Relaxed structures: V2RhC

One point defect at a time was put into V2RhC: V vacancy; Rh-on-V antisite; Rh vacancy. The perfect cell has 32 atoms. Its lattice was held, and the atoms relaxed.

V2RhC (P63/mmc), relaxed in PBEsol:
{"group": "P6_3/mmc", "cell": {"a": 2.832, "c": 12.853}, "sites": [["C", "2a", 0, 0, 0], ["Rh", "2d", "1/3", "2/3", 0.75], ["V", "4f", "1/3", "2/3", 0.0878]]}

A neutral V vacancy in V2RhC (P63/mmc), 32-atom cell, relaxed in r2SCAN:
{"group": "P3m1", "cell": {"a": 5.706, "c": 12.891}, "sites": [["C", "1b", "1/3", "2/3", 0.5032], ["C", "1b", "1/3", "2/3", 0.9989], ["C", "3d", 0.3336, 0.1668, 0.999], ["C", "3d", 0.3365, 0.1683, 0.5016], ["Rh", "1a", 0, 0, 0.2515], ["Rh", "1c", "2/3", "1/3", 0.7489], ["Rh", "3d", 0.0029, 0.5015, 0.25], ["Rh", "3d", 0.1641, 0.3282, 0.7503], ["V", "1a", 0, 0, 0.9115], ["V", "1c", "2/3", "1/3", 0.0866], ["V", "1c", "2/3", "1/3", 0.4053], ["V", "3d", 0.0021, 0.501, 0.9099], ["V", "3d", 0.1638, 0.3275, 0.4165], ["V", "3d", 0.1668, 0.3336, 0.0873], ["V", "3d", 0.5034, 0.0068, 0.5875]]}

A neutral V vacancy in V2RhC (P63/mmc), 32-atom cell, relaxed in PBEsol:
{"group": "P3m1", "cell": {"a": 5.664, "c": 12.853}, "sites": [["C", "1b", "1/3", "2/3", 0.5027], ["C", "1b", "1/3", "2/3", 0.9989], ["C", "3d", 0.3332, 0.1666, 0.5026], ["C", "3d", 0.3337, 0.1668, 0.9989], ["Rh", "1a", 0, 0, 0.2513], ["Rh", "1c", "2/3", "1/3", 0.7491], ["Rh", "3d", 0.0029, 0.5014, 0.25], ["Rh", "3d", 0.1636, 0.3273, 0.7499], ["V", "1a", 0, 0, 0.9117], ["V", "1c", "2/3", "1/3", 0.0865], ["V", "1c", "2/3", "1/3", 0.4066], ["V", "3d", 0.0021, 0.5011, 0.91], ["V", "3d", 0.1641, 0.3282, 0.4159], ["V", "3d", 0.1667, 0.3334, 0.087], ["V", "3d", 0.5032, 0.0063, 0.5875]]}

A neutral Rh-on-V antisite in V2RhC (P63/mmc), 32-atom cell, relaxed in r2SCAN:
{"group": "P3m1", "cell": {"a": 5.706, "c": 12.891}, "sites": [["C", "1b", "1/3", "2/3", 0.0007], ["C", "1b", "1/3", "2/3", 0.5012], ["C", "3d", 0.3336, 0.1668, 0.0008], ["C", "3d", 0.3456, 0.1728, 0.4959], ["Rh", "1a", 0, 0, 0.2501], ["Rh", "1a", 0, 0, 0.5838], ["Rh", "1c", "2/3", "1/3", 0.7508], ["Rh", "3d", 0.0021, 0.501, 0.2506], ["Rh", "3d", 0.1645, 0.329, 0.7546], ["V", "1a", 0, 0, 0.9135], ["V", "1c", "2/3", "1/3", 0.0877], ["V", "1c", "2/3", "1/3", 0.4058], ["V", "3d", 0.0015, 0.5008, 0.912], ["V", "3d", 0.1666, 0.3332, 0.0884], ["V", "3d", 0.1672, 0.3343, 0.4127], ["V", "3d", 0.5012, 0.0023, 0.5871]]}

A neutral Rh-on-V antisite in V2RhC (P63/mmc), 32-atom cell, relaxed in PBEsol:
{"group": "P3m1", "cell": {"a": 5.664, "c": 12.853}, "sites": [["C", "1b", "1/3", "2/3", 0.0007], ["C", "1b", "1/3", "2/3", 0.5011], ["C", "3d", 0.3337, 0.1668, 0.0007], ["C", "3d", 0.3455, 0.1727, 0.4963], ["Rh", "1a", 0, 0, 0.2502], ["Rh", "1a", 0, 0, 0.5833], ["Rh", "1c", "2/3", "1/3", 0.751], ["Rh", "3d", 0.0023, 0.5012, 0.2506], ["Rh", "3d", 0.1645, 0.329, 0.7541], ["V", "1a", 0, 0, 0.9137], ["V", "1c", "2/3", "1/3", 0.0876], ["V", "1c", "2/3", "1/3", 0.4061], ["V", "3d", 0.0014, 0.5007, 0.9123], ["V", "3d", 0.1665, 0.3331, 0.0882], ["V", "3d", 0.1672, 0.3344, 0.4128], ["V", "3d", 0.501, 0.002, 0.5873]]}

A neutral Rh vacancy in V2RhC (P63/mmc), 32-atom cell, relaxed in r2SCAN:
{"group": "P-6m2", "cell": {"a": 5.706, "c": 12.891}, "sites": [["C", "2h", "1/3", "2/3", 0.2455], ["C", "6n", 0.3321, 0.166, 0.2473], ["Rh", "1f", "2/3", "1/3", 0.5], ["Rh", "3j", 0.0037, 0.5019, 0], ["Rh", "3k", 0.1676, 0.3352, 0.5], ["V", "2g", 0, 0, 0.3369], ["V", "2i", "2/3", "1/3", 0.1587], ["V", "6n", 0.1661, 0.3321, 0.1581], ["V", "6n", 0.5002, 0.0003, 0.3357]]}

A neutral Rh vacancy in V2RhC (P63/mmc), 32-atom cell, relaxed in PBEsol:
{"group": "P-6m2", "cell": {"a": 5.664, "c": 12.853}, "sites": [["C", "2h", "1/3", "2/3", 0.2455], ["C", "6n", 0.332, 0.166, 0.2471], ["Rh", "1f", "2/3", "1/3", 0.5], ["Rh", "3j", 0.0035, 0.5017, 0], ["Rh", "3k", 0.1673, 0.3347, 0.5], ["V", "2g", 0, 0, 0.3364], ["V", "2i", "2/3", "1/3", 0.159], ["V", "6n", 0.1664, 0.3329, 0.1582], ["V", "6n", 0.5001, 0.0002, 0.3354]]}
